Relaxed structures from a DFT study of a Si vacancy near the interface of Si3N4 on Si(001)

They can include metastable forms and reference structures, such as a clean host or a free molecule. Learned potentials proposed many of the starting structures, and made any amorphous part.

A periodic cell (H36N144Si325, charge -2), relaxed in HSE06:
505
Lattice="11.5491 11.5491 0 -11.5491 11.5491 0 0.5542 0.4135 28.1478" pbc="T T T"
Si -4.992 8.932 0.043
Si 6.557 8.924 0.046
N -4.68 15.069 0.041
N 6.87 15.068 0.043
N -0.142 4.994 0.118
N -5.011 10.619 0.121
N 6.54 10.612 0.13
N -0.138 16.544 0.12
H 0.111 5.955 0.305
H 0.094 17.516 0.279
N -7.502 15.483 0.475
N 4.047 15.479 0.475
N 4.152 11.746 0.583
N -7.398 11.758 0.577
Si -1.832 11.977 0.825
Si 9.694 11.975 0.834
Si -1.625 4.532 0.998
Si -1.829 8.454 0.973
Si -1.624 16.08 0.996
Si -1.834 20.001 0.972
Si 2.492 3.455 1.16
Si -9.005 11.512 1.247
Si 2.493 14.999 1.16
Si -5.9 15.339 1.228
Si 5.648 15.334 1.228
Si 2.546 11.497 1.256
Si 2.825 7.702 1.37
Si -5.911 11.399 1.419
Si 5.636 11.384 1.429
Si 2.823 19.259 1.361
Si -6.332 7.816 1.567
Si 5.218 7.807 1.571
Si -1.591 2.341 2.242
Si -1.578 13.889 2.236
Si 2.136 5.643 2.379
Si -1.771 6.373 2.389
Si 2.132 17.194 2.364
Si -1.778 17.92 2.388
Si -5.656 5.79 2.526
Si -1.887 10.168 2.516
Si 9.611 10.162 2.517
Si -5.658 17.335 2.539
Si -9.384 9.629 2.592
Si 2.178 9.613 2.617
Si 5.989 13.441 2.588
Si -5.558 13.45 2.589
Si -9.277 13.345 2.719
Si 2.275 13.336 2.717
Si -5.827 9.666 2.94
Si 5.709 9.647 2.958
Si 0.188 6.036 3.727
Si -3.511 13.691 3.737
Si 0.188 17.582 3.716
Si 0.202 2.134 3.803
Si -3.669 6.03 3.79
Si 0.126 9.823 3.83
Si 0.211 13.666 3.809
Si 8.025 13.675 3.75
Si -3.668 17.581 3.799
Si 0.097 21.414 3.78
Si 3.975 5.741 3.923
Si 3.973 17.298 3.903
Si -3.717 9.831 3.963
Si 7.804 9.786 4.012
Si 4.149 13.444 4.077
Si -7.401 13.471 4.077
Si -7.704 9.723 4.232
Si 3.846 9.676 4.274
Si -3.623 4.052 5.134
Si 0.186 4.094 5.126
Si -3.616 15.608 5.127
Si 0.188 15.632 5.126
Si 0.164 0.207 5.206
Si 0.226 7.857 5.234
Si 0.181 11.737 5.225
Si -3.65 11.8 5.238
Si 0.166 19.459 5.153
Si 7.801 7.816 5.333
Si -3.691 7.872 5.254
Si 7.881 11.776 5.258
Si 4.05 15.449 5.315
Si -7.496 15.455 5.347
Si 3.953 19.235 5.326
Si 3.954 7.64 5.394
Si 4.01 11.632 5.518
Si -7.541 11.657 5.508
Si -1.723 4.046 6.527
Si -1.716 15.594 6.526
Si 2.049 4.031 6.593
Si -5.618 7.824 6.612
Si -1.736 7.842 6.568
Si -1.735 11.714 6.617
Si 9.808 11.714 6.617
Si 2.07 15.548 6.58
Si 6.017 15.548 6.58
Si -5.504 15.575 6.588
Si -1.741 19.391 6.566
Si 2.025 19.381 6.623
Si -9.537 11.742 6.698
Si -5.531 11.724 6.695
Si 2.027 11.686 6.728
Si 6.003 11.667 6.727
Si 2.079 7.676 6.772
Si 5.883 7.669 6.758
Si -1.731 2.142 7.93
Si -1.744 5.939 7.946
Si -1.742 13.691 7.93
Si -1.726 17.488 7.945
Si 2.06 2.147 7.982
Si -5.584 5.913 7.967
Si 2.094 9.681 8.016
Si 5.948 9.668 8.02
Si -9.478 9.763 7.978
Si -5.579 9.75 7.98
Si -1.736 9.754 7.967
Si -5.588 13.688 7.976
Si 2.045 13.66 8
Si 5.974 13.652 7.996
Si 2.061 17.463 7.966
Si -1.747 21.303 7.967
Si 2.212 5.746 8.21
Si -5.722 17.286 8.204
Si 0.152 2.172 9.349
Si -3.667 5.944 9.318
Si 0.159 5.909 9.322
Si -3.666 9.746 9.345
Si -7.53 9.862 9.31
Si 4.009 13.639 9.317
Si -3.653 13.721 9.318
Si 7.91 13.689 9.324
Si -7.537 14.012 9.282
Si -3.654 17.474 9.298
Si 0.17 17.478 9.341
Si 4.01 17.511 9.294
Si 4.019 9.571 9.384
Si 0.175 9.719 9.37
Si 7.88 9.713 9.359
Si 0.138 13.688 9.355
Si 0.17 21.301 9.357
Si 4.03 5.023 10.03
Si -7.533 11.919 10.52
Si 0.174 0.195 10.619
Si 4.017 11.627 10.6
Si 0.168 11.713 10.63
Si 7.891 11.721 10.607
Si -3.665 11.753 10.596
Si -3.673 4.063 10.718
Si 4.018 7.521 10.742
Si -3.677 7.823 10.74
Si -3.665 15.635 10.735
Si 0.172 15.607 10.743
Si 3.999 15.599 10.677
Si -3.689 19.338 10.749
Si 0.178 19.371 10.747
Si 4.015 19.44 10.682
Si 0.166 4.08 10.761
Si 0.191 7.787 10.755
Si -5.775 15.828 11.812
Si 2.258 4.272 11.867
Si -9.42 11.832 11.922
Si -5.626 11.848 11.886
Si 5.947 11.767 11.925
Si -1.757 11.682 11.962
Si 2.106 11.749 11.96
Si 9.805 11.682 11.962
Si 5.911 15.642 12.041
Si -1.758 4.075 12.091
Si -1.749 7.787 12.104
Si 2.134 7.826 12.143
Si 5.906 7.83 12.123
Si -5.636 7.863 12.089
Si -1.743 15.625 12.091
Si 2.115 15.636 12.092
Si -1.757 19.336 12.104
Si 2.125 19.413 12.11
Si 2.19 2.268 13.205
Si -5.584 9.927 13.241
Si -5.72 13.839 13.164
Si -1.757 9.768 13.346
Si 9.8 9.767 13.347
Si 2.071 9.857 13.331
Si 5.984 9.874 13.281
Si -1.748 13.621 13.265
Si 9.809 13.62 13.265
Si 2.145 13.657 13.346
Si 5.883 13.681 13.307
Si 2.088 21.462 13.292
Si 5.903 5.912 13.547
Si 5.878 17.485 13.546
Si -1.752 5.924 13.593
Si 2.112 5.927 13.588
Si -1.744 17.474 13.593
Si 2.143 17.503 13.585
Si -3.754 13.647 14.449
Si 0.234 2.094 14.517
Si 7.856 13.579 14.526
Si 4.047 10.027 14.567
Si -7.502 10.052 14.552
Si 0.175 13.581 14.59
Si -3.702 9.779 14.652
Si 0.154 9.79 14.709
Si 7.869 9.752 14.678
Si -7.528 13.805 14.714
Si 0.176 21.361 14.685
Si 4.025 13.747 14.785
Si -3.744 5.866 14.912
Si -3.736 17.407 14.922
Si 0.207 5.937 14.988
Si 0.218 17.492 14.975
Si 4.021 5.937 15.077
Si 4.024 17.492 15.098
Si -7.437 8.243 15.949
Si 7.855 11.734 15.924
Si -3.73 11.786 15.863
Si 4.112 8.221 15.964
Si 0.09 11.735 16.015
Si 11.677 11.781 15.958
Si 0.169 3.808 16.084
Si -3.789 7.901 16.126
Si 7.775 7.881 16.146
Si 4.014 11.834 16.12
Si -7.538 11.888 16.072
Si -3.684 15.307 16.067
Si 7.861 15.304 16.073
Si 0.176 15.353 16.09
Si 0.278 7.991 16.242
Si 0.296 19.557 16.224
Si -7.554 15.38 16.535
Si 3.997 15.367 16.559
H -1.95 9.829 17.13
H 9.627 9.827 17.128
Si 9.714 12.247 17.247
Si -1.883 12.25 17.246
Si -1.748 3.163 17.268
Si -1.819 8.337 17.292
Si -1.752 14.713 17.266
Si -1.799 19.884 17.293
Si -5.654 8.557 17.44
Si 2.35 8.688 17.387
Si -5.532 11.74 17.35
Si 6.03 11.712 17.382
Si -9.547 11.815 17.369
Si 1.992 11.794 17.39
Si 2.357 20.248 17.377
Si 5.899 8.539 17.454
Si -5.387 14.787 17.631
Si 6.169 14.775 17.641
Si 1.817 3.329 17.713
Si 1.816 14.867 17.724
N -5.479 10.167 18.134
N 6.079 10.142 18.169
N -9.428 10.271 18.233
N 2.114 10.256 18.254
N -5.277 13.12 18.446
N 1.636 1.658 18.463
N 2.768 7.445 18.547
N 6.275 13.111 18.457
N 1.638 13.2 18.471
N 2.779 19 18.534
N -5.902 7.413 18.731
N 5.648 7.392 18.741
H -5.157 6.731 18.82
H 6.37 6.682 18.799
H -4.741 10.135 18.844
N -1.736 3.997 18.867
N 1.342 4.533 18.937
H 0.032 7.198 18.882
H 6.828 10.103 18.868
N -1.738 15.548 18.866
N -4.897 15.895 18.942
N 6.655 15.889 18.945
N 1.343 16.078 18.941
H 0.047 18.763 18.876
N 4.021 5.109 19.436
Si 4.174 6.843 19.405
N -0.413 9.894 19.416
Si -1.618 11.159 19.363
Si 9.959 11.159 19.368
N 4.026 16.663 19.435
Si 4.181 18.399 19.401
N -0.391 21.442 19.423
Si 1.353 7.341 19.529
Si 1.368 18.904 19.523
Si -1.722 8.72 19.604
Si -1.701 20.269 19.604
Si -3.315 4.069 19.664
Si -3.318 15.622 19.661
Si -0.211 4.249 19.752
Si 1.247 10.155 19.779
Si -0.212 15.795 19.752
Si 1.269 21.716 19.768
Si 0.803 1.377 20.026
Si 0.793 12.92 20.028
N -2.783 10.083 20.116
N 8.785 10.084 20.109
N -0.867 12.424 20.178
N 10.695 12.421 20.202
Si -5.133 13.255 20.203
Si 6.419 13.254 20.212
Si -6.172 15.863 20.186
Si 5.378 15.863 20.187
Si 2.474 4.904 20.258
Si 2.476 16.46 20.256
H -1.484 13.206 20.363
H 10.074 13.199 20.386
N 1.624 8.738 20.546
N 1.656 20.3 20.535
N -3.72 14.18 20.605
N 7.831 14.179 20.611
N 0.517 2.929 20.651
N -6.436 14.269 20.706
N 5.113 14.269 20.71
N 0.511 14.472 20.651
N 1.74 6.34 20.811
N -9.932 11.549 20.79
N 1.598 11.541 20.799
N 1.746 17.899 20.805
H -7.539 10.253 20.885
H 4.009 10.252 20.88
N -2.239 7.769 20.985
H -5.396 8.703 21.018
H 6.163 8.709 21.003
N -2.23 19.319 20.981
N -3.147 5.053 21.08
N -3.146 16.603 21.079
N 4.149 7.177 21.183
N 4.158 18.728 21.181
N -0.595 5.062 21.267
N -0.591 16.611 21.266
Si 2.572 7.726 21.523
N -5.548 12.128 21.501
N 6.001 12.129 21.506
Si 2.583 19.283 21.522
H -5.024 5.799 21.607
Si -3.18 9.229 21.593
Si 8.377 9.232 21.586
H -5.026 17.351 21.603
Si -1.946 6.155 21.681
N -4.907 9.244 21.727
N 6.649 9.249 21.715
N -5.765 16.665 21.662
N 5.785 16.663 21.664
Si -1.944 17.704 21.679
N 3.093 4.385 21.809
N 3.091 15.937 21.808
N -7.545 10.412 21.892
N 4.003 10.412 21.887
Si -0.292 3.484 22.037
Si -0.293 15.031 22.037
Si -3.233 15.141 21.983
Si 8.316 15.142 21.986
Si 4.284 5.709 22.207
Si -8.886 11.487 22.224
Si 2.66 11.483 22.222
Si -6.651 13.353 22.158
Si 4.895 13.351 22.16
Si 4.286 17.259 22.207
Si -5.832 10.591 22.29
Si 5.717 10.588 22.288
N -1.756 2.767 22.371
N -8.366 13.135 22.361
N 3.179 13.133 22.357
N -1.757 14.314 22.367
H 0.05 8.725 22.466
H 0.053 20.284 22.473
Si 2.512 3.115 22.83
H -0.522 11.568 22.815
H 11.024 11.57 22.816
Si 2.511 14.664 22.828
N -0.236 19.503 23.049
N -0.238 7.951 23.051
N 2.41 8.08 23.111
N 2.413 19.631 23.111
N 0.829 3.049 23.214
N -2.569 9.544 23.227
N 8.982 9.545 23.224
N 0.829 14.598 23.214
N -2.269 6.421 23.415
N -2.266 17.971 23.413
N -3.536 15.356 23.694
N 8.011 15.356 23.698
Si -1.729 8.084 23.825
N -9.454 10.849 23.797
N 2.097 10.847 23.797
N -0.655 11.527 23.823
N 10.892 11.529 23.823
N -6.102 13.576 23.822
N 5.443 13.572 23.825
Si -1.727 19.635 23.823
N 4.223 5.942 23.917
Si 1.111 7.427 23.938
N -3.317 12.493 23.871
N 8.23 12.493 23.873
Si -2.43 13.961 23.894
Si 9.119 13.96 23.897
N 4.223 17.49 23.918
Si 1.113 18.978 23.937
N -5.482 10.821 24.003
N 6.066 10.816 24.002
N 1.369 5.788 24.114
N 1.37 17.339 24.115
H 4.426 7.924 24.244
Si -2.316 11.077 24.188
Si 9.232 11.077 24.189
H 4.427 19.476 24.246
Si 2.667 9.256 24.306
Si 2.667 20.809 24.306
N 3.085 3.521 24.375
N 3.086 15.069 24.373
Si -3.152 5.321 24.479
Si -4.953 12.428 24.454
Si 6.594 12.423 24.455
Si -3.151 16.87 24.476
H 0.613 5.277 24.558
H 0.613 16.828 24.558
N -7.249 8.832 24.686
N 4.299 8.829 24.684
Si 0.452 2.749 24.84
Si 2.837 5.194 24.756
Si 0.804 11.542 24.779
Si 0.453 14.296 24.84
Si 2.837 16.742 24.756
Si 0.802 23.094 24.78
N -4.506 6.281 24.895
N -4.505 17.83 24.892
Si 5.493 5.63 25.022
Si 5.493 17.178 25.024
N -1.256 2.523 25.06
N -1.255 14.072 25.058
Si -7.083 14.331 25.073
Si 4.465 14.329 25.076
N 1.405 8.445 25.318
Si -5.984 9.767 25.285
Si 5.564 9.763 25.285
N 1.404 19.998 25.317
N 1.302 1.487 25.536
N -1.45 8.399 25.549
N 1.302 13.033 25.54
N -1.45 19.95 25.546
N -6.318 15.679 25.792
N 5.231 15.677 25.793
N 0.406 4.08 25.914
N -2.745 10.826 25.859
N 8.801 10.823 25.859
N 0.408 15.627 25.915
N -2.43 4.881 26.013
N -2.428 16.43 26.009
N 0.345 10.716 26.151
N -4.967 12.548 26.197
N 6.577 12.54 26.198
Si -1.236 15.268 26.25
N 0.34 22.27 26.154
Si -1.237 3.72 26.252
N -4.564 8.825 26.284
N 6.983 8.823 26.283
Si 0.113 9.041 26.257
N -7.619 13.263 26.316
N 3.93 13.263 26.323
Si 0.11 20.595 26.257
Si -4.777 7.06 26.449
Si 6.772 7.058 26.447
Si -2.729 9.216 26.36
Si 8.817 9.213 26.357
N 2.819 5.326 26.497
N -6.792 10.569 26.522
N 4.754 10.564 26.522
N 2.82 16.871 26.498
N 5.195 6.505 26.567
N 5.195 18.053 26.57
Si -9.236 13.256 26.949
H -7.503 10.025 26.989
H 4.045 10.018 26.99
Si -3.548 11.92 27.046
Si 7.996 11.915 27.048
Si -6.505 12.168 27.009
Si 5.04 12.162 27.013
Si 2.313 13.251 26.955
Si 4.446 5.049 27.079
Si 4.446 16.596 27.08
Si 1.427 4.558 27.176
Si 1.426 16.105 27.177
H -1.309 3.224 27.628
H -1.313 14.769 27.624
Si -2.96 5.071 27.687
N -3.755 6.571 27.695
Si -2.959 16.618 27.684
N -3.755 18.117 27.691
Si 0.446 11.065 27.833
Si 0.442 22.617 27.838
N 2.077 3.169 27.946
N -2.51 12.838 27.927
N 9.031 12.843 27.921
N 0.047 9.243 28.02
N -9.519 11.877 28.004
N 2.036 11.869 28.009
N 2.074 14.715 27.951
N 0.045 20.794 28.022
H -3.166 7.303 28.078
H 2.994 8.305 28.089
N -2.708 8.989 28.067
N 8.84 8.982 28.063
H -3.788 14.516 28.142
H 7.764 14.516 28.139
H -3.165 18.848 28.075
H 3 19.851 28.077
